Relaxed structures: I4/mmm Pt2Si(101) on Pm-3m TbHg(111)

7 cells of Pt2Si(101) on 4 of TbHg(111), with [3-1-3] along [10-1]; the film is strained by +0.3% and −4.2% in the plane and +2.3% along its normal. The learned potential PET-MAD placed the film on the substrate, for up to three pairs of terminations. DFT then relaxed up to 6 Å on each side of the interface, with the rest of the substrate held and the rest of the film rigid, and the same atoms of each slab alone.

The interface (24 Hg, 56 Pt, 28 Si and 24 Tb atoms), relaxed in r2SCAN+rVV10:
132
Lattice="10.45 0 0 -5.225 9.05 0 0 0 38.4" pbc="T T F"
Hg -0.002 3.019 6.881
Hg 5.223 3.019 6.881
Hg -2.615 7.544 6.881
Hg 2.61 7.544 6.881
Tb 2.613 1.506 7.781
Tb 7.838 1.506 7.781
Tb 0.001 6.031 7.781
Tb 5.226 6.031 7.781
Hg 5.222 0 8.704
Hg 10.447 0 8.704
Hg 2.61 4.525 8.704
Hg 7.835 4.525 8.704
Tb -0.003 3.013 9.885
Tb 5.222 3.013 9.885
Tb -2.616 7.538 9.885
Tb 2.609 7.538 9.885
Hg 2.609 1.511 10.952
Hg 7.834 1.511 10.952
Hg -0.003 6.036 10.952
Hg 5.221 6.036 10.952
Tb 0 0 11.986
Tb 5.225 0 11.986
Tb -2.612 4.525 11.986
Tb 2.612 4.525 11.986
Hg 0 3.017 13.053
Hg 5.225 3.017 13.053
Hg -2.612 7.542 13.053
Hg 2.613 7.542 13.053
Tb 0.015 6.033 14.087
Tb 2.6 1.484 14.168
Tb 7.883 1.493 14.166
Tb 5.225 6.06 14.165
Hg -5.207 9.042 15.106
Hg 5.274 0.012 15.166
Hg 2.633 4.485 15.178
Hg 7.799 4.549 15.162
Tb 5.238 3.021 16.224
Tb -0.029 3.181 16.236
Tb -2.454 7.487 16.246
Tb 2.504 7.438 16.25
Hg 7.561 1.261 17.214
Hg 2.534 1.884 17.205
Hg 5.587 5.932 17.215
Hg 0.001 6.042 18.024
Tb 0 0.012 18.25
Tb 4.677 0.142 18.546
Tb 7.988 4.012 18.527
Tb 2.994 4.909 18.535
Pt 0.313 3.12 18.975
Pt -2.707 7.234 18.992
Pt 2.373 7.755 18.991
Pt 6.916 1.4 20.011
Pt 2.995 2.351 20.005
Pt 5.763 5.259 20.008
Si 2.424 0.053 20.613
Si 9.188 2.098 20.575
Si 5.223 3.001 20.634
Si 4.043 6.897 20.606
Pt 5.193 9.048 20.841
Si 1.319 4.341 20.86
Si -2.151 5.733 20.867
Si 0.784 8 20.859
Pt 4.553 0.741 21.597
Pt 7.514 3.556 21.597
Pt 3.589 4.713 21.602
Pt 0.842 2.245 21.799
Pt -0.021 6.012 21.753
Pt -3.73 7.186 21.803
Pt 2.825 8.637 21.813
Pt 2.259 0.402 23.32
Pt 8.942 1.755 23.32
Pt 5.209 3.005 23.251
Pt 4.42 6.863 23.329
Pt 1.504 4.322 23.407
Pt -2.257 5.555 23.408
Pt 0.683 8.187 23.411
Si 4.447 0.879 24.146
Si 7.424 3.411 24.141
Si 3.739 4.721 24.142
Si 0.732 2.134 24.188
Si -0.023 6.018 24.21
Si -3.766 7.313 24.19
Si 2.962 8.619 24.197
Pt 6.693 1.281 25.032
Pt 2.96 2.574 25.032
Pt -0.772 3.867 25.032
Pt 5.946 5.159 25.032
Pt 2.214 6.452 25.032
Pt -1.518 7.745 25.032
Pt 5.2 9.038 25.032
Pt 4.333 0.827 26.689
Pt 0.601 2.12 26.689
Pt 7.319 3.413 26.689
Pt 3.586 4.705 26.689
Pt -0.146 5.998 26.689
Pt -3.878 7.291 26.689
Pt 2.84 8.584 26.689
Si 6.568 1.257 27.53
Si 2.836 2.55 27.53
Si -0.896 3.843 27.53
Si 5.822 5.136 27.53
Si 2.09 6.429 27.53
Si -1.643 7.722 27.53
Si 5.075 9.014 27.53
Pt 2.078 0.393 28.37
Pt 8.796 1.686 28.37
Pt 5.064 2.979 28.37
Pt 1.332 4.271 28.37
Pt -2.4 5.564 28.37
Pt 4.318 6.857 28.37
Pt 0.586 8.15 28.37
Pt 6.548 1.254 29.972
Pt 2.816 2.547 29.972
Pt -0.917 3.84 29.972
Pt 5.801 5.132 29.972
Pt 2.069 6.425 29.972
Pt -1.663 7.718 29.972
Pt 5.055 9.011 29.972
Si 2.067 0.393 30.943
Si 8.785 1.686 30.943
Si 5.053 2.979 30.943
Si 1.321 4.271 30.943
Si -2.411 5.564 30.943
Si 4.307 6.857 30.943
Si 0.575 8.15 30.943
Pt 4.306 0.823 31.512
Pt 0.574 2.115 31.512
Pt 7.292 3.408 31.512
Pt 3.559 4.701 31.512
Pt -0.173 5.994 31.512
Pt -3.905 7.287 31.512
Pt 2.813 8.58 31.512

The strained slab of I4/mmm Pt2Si(101) alone (56 Pt and 28 Si atoms), relaxed in r2SCAN+rVV10:
84
Lattice="10.45 0 0 -5.225 9.05 0 0 0 25.6" pbc="T T F"
Pt 6.703 1.291 7.141
Pt 2.971 2.584 7.141
Pt -0.761 3.877 7.14
Pt 5.957 5.17 7.141
Pt 2.225 6.462 7.14
Pt -1.507 7.755 7.141
Pt 5.21 9.048 7.141
Si 2.225 0.431 7.73
Si 8.943 1.724 7.73
Si 5.21 3.017 7.73
Si 1.478 4.309 7.73
Si -2.254 5.602 7.73
Si 4.464 6.895 7.731
Si 0.732 8.188 7.73
Pt 4.463 0.86 8.67
Pt 0.731 2.152 8.67
Pt 7.448 3.445 8.67
Pt 3.716 4.738 8.67
Pt -0.016 6.031 8.67
Pt -3.748 7.324 8.67
Pt 2.97 8.617 8.67
Pt 2.218 0.426 10.28
Pt 8.936 1.718 10.28
Pt 5.204 3.011 10.28
Pt 1.471 4.304 10.28
Pt -2.261 5.597 10.28
Pt 4.457 6.89 10.28
Pt 0.725 8.183 10.28
Si 4.454 0.854 11.131
Si 0.722 2.147 11.131
Si 7.44 3.44 11.131
Si 3.707 4.733 11.131
Si -0.025 6.026 11.131
Si -3.757 7.319 11.131
Si 2.961 8.611 11.131
Pt 6.689 1.284 11.973
Pt 2.957 2.576 11.973
Pt -0.775 3.869 11.973
Pt 5.943 5.162 11.973
Pt 2.211 6.455 11.973
Pt -1.521 7.748 11.973
Pt 5.197 9.041 11.973
Pt 4.33 0.83 13.629
Pt 0.598 2.123 13.629
Pt 7.315 3.415 13.629
Pt 3.583 4.708 13.629
Pt -0.149 6.001 13.629
Pt -3.881 7.294 13.629
Pt 2.837 8.587 13.629
Si 6.565 1.26 14.47
Si 2.833 2.553 14.47
Si -0.899 3.846 14.47
Si 5.819 5.139 14.47
Si 2.087 6.432 14.47
Si -1.646 7.724 14.47
Si 5.072 9.017 14.47
Pt 2.075 0.396 15.311
Pt 8.793 1.689 15.311
Pt 5.061 2.981 15.311
Pt 1.329 4.274 15.311
Pt -2.403 5.567 15.311
Pt 4.315 6.86 15.311
Pt 0.582 8.153 15.311
Pt 6.545 1.257 16.913
Pt 2.812 2.549 16.913
Pt -0.92 3.842 16.913
Pt 5.798 5.135 16.913
Pt 2.066 6.428 16.913
Pt -1.666 7.721 16.913
Pt 5.052 9.014 16.913
Si 2.064 0.396 17.883
Si 8.782 1.689 17.883
Si 5.05 2.982 17.883
Si 1.318 4.274 17.883
Si -2.414 5.567 17.883
Si 4.304 6.86 17.883
Si 0.572 8.153 17.883
Pt 4.303 0.825 18.452
Pt 0.571 2.118 18.452
Pt 7.289 3.411 18.452
Pt 3.556 4.704 18.452
Pt -0.176 5.997 18.452
Pt -3.908 7.29 18.452
Pt 2.81 8.583 18.452

The interface (24 Hg, 56 Pt, 28 Si and 24 Tb atoms), relaxed in r2SCAN+rVV10:
132
Lattice="10.45 0 0 -5.225 9.05 0 0 0 38.4" pbc="T T F"
Tb 2.605 4.518 6.834
Tb 7.83 4.518 6.834
Tb -0.007 9.043 6.834
Tb 5.218 9.043 6.834
Hg -0.005 3.011 7.518
Hg 5.22 3.011 7.518
Hg -2.618 7.536 7.518
Hg 2.607 7.536 7.518
Tb 2.607 1.498 8.814
Tb 7.832 1.498 8.814
Tb -0.005 6.023 8.814
Tb 5.22 6.023 8.814
Hg 2.608 4.523 9.891
Hg 7.833 4.523 9.891
Hg -0.004 9.048 9.891
Hg 5.221 9.048 9.891
Tb 0 3.013 11.019
Tb 5.225 3.013 11.019
Tb -2.612 7.537 11.019
Tb 2.613 7.537 11.019
Hg 2.612 1.508 12.06
Hg 7.838 1.508 12.06
Hg 0 6.033 12.06
Hg 5.225 6.033 12.06
Tb 0 0 13.126
Tb 5.225 0 13.126
Tb -2.612 4.525 13.126
Tb 2.612 4.525 13.126
Hg -0.013 2.945 14.243
Hg 5.301 3.039 14.239
Hg 2.555 7.584 14.246
Hg -2.605 7.543 14.289
Tb 2.629 1.613 15.236
Tb 0.084 5.965 15.229
Tb 5.135 5.998 15.245
Tb 7.838 1.494 15.285
Hg 0.151 0.035 16.116
Hg 7.73 4.621 16.111
Hg -0.061 8.898 16.111
Hg 2.605 4.532 16.757
Tb 4.768 2.21 17.976
Tb -0.459 3.828 17.99
Tb 3.553 7.537 17.993
Hg 1.691 1.664 18.12
Hg 5.572 5.142 18.12
Hg 0.603 6.777 18.112
Hg 7.842 1.506 18.233
Tb -2.597 7.546 18.21
Pt 2.625 4.524 19.861
Pt 3.411 0.666 20.112
Pt -0.355 1.944 20.132
Pt 6.348 3.23 20.139
Pt -1.1 5.769 20.112
Pt 5.573 7.129 20.11
Pt 1.884 8.393 20.141
Si 1.141 0.197 20.771
Si 7.116 5.403 20.766
Si -0.379 7.972 20.771
Si 4.091 2.871 20.861
Si 0.459 4.077 20.873
Si 3.325 6.622 20.867
Si 7.852 1.507 20.954
Pt 5.595 1.08 21.786
Pt 1.891 2.365 21.771
Pt -1.84 3.673 21.785
Pt 4.864 4.965 21.771
Pt 1.129 6.236 21.775
Pt -2.595 7.538 21.757
Pt 4.126 8.814 21.784
Pt 1.133 0.216 23.383
Pt 7.842 1.513 23.42
Pt 4.103 2.813 23.4
Pt 0.39 4.102 23.404
Pt 7.097 5.397 23.382
Pt 3.365 6.675 23.401
Pt -0.372 7.971 23.382
Si 5.593 1.082 24.233
Si 1.868 2.376 24.237
Si -1.861 3.682 24.233
Si 4.861 4.965 24.235
Si 1.124 6.264 24.237
Si -2.609 7.552 24.224
Si 4.117 8.841 24.232
Pt 3.361 0.66 25.082
Pt -0.371 1.953 25.082
Pt 6.347 3.246 25.082
Pt 2.615 4.539 25.082
Pt -1.118 5.832 25.082
Pt 5.6 7.124 25.082
Pt 1.868 8.417 25.082
Pt 5.52 1.184 26.739
Pt 1.788 2.477 26.739
Pt -1.944 3.77 26.739
Pt 4.774 5.063 26.739
Pt 1.042 6.356 26.739
Pt -2.691 7.648 26.739
Pt 4.027 8.941 26.739
Si 3.279 0.756 27.58
Si -0.454 2.049 27.58
Si 6.264 3.342 27.58
Si 2.532 4.635 27.58
Si -1.2 5.928 27.58
Si 5.518 7.221 27.58
Si 1.786 8.513 27.58
Pt 1.032 0.334 28.42
Pt 7.749 1.627 28.42
Pt 4.017 2.919 28.42
Pt 0.285 4.212 28.42
Pt 7.003 5.505 28.42
Pt 3.271 6.798 28.42
Pt -0.461 8.091 28.42
Pt 3.265 0.772 30.022
Pt -0.467 2.065 30.022
Pt 6.251 3.358 30.022
Pt 2.519 4.651 30.022
Pt -1.213 5.944 30.022
Pt 5.504 7.236 30.022
Pt 1.772 8.529 30.022
Si 1.026 0.343 30.993
Si 7.744 1.636 30.993
Si 4.012 2.929 30.993
Si 0.279 4.222 30.993
Si 6.997 5.515 30.993
Si 3.265 6.808 30.993
Si -0.467 8.1 30.993
Pt 5.503 1.205 31.562
Pt 1.771 2.498 31.562
Pt -1.961 3.791 31.562
Pt 4.757 5.084 31.562
Pt 1.024 6.377 31.562
Pt -2.708 7.669 31.562
Pt 4.01 8.962 31.562
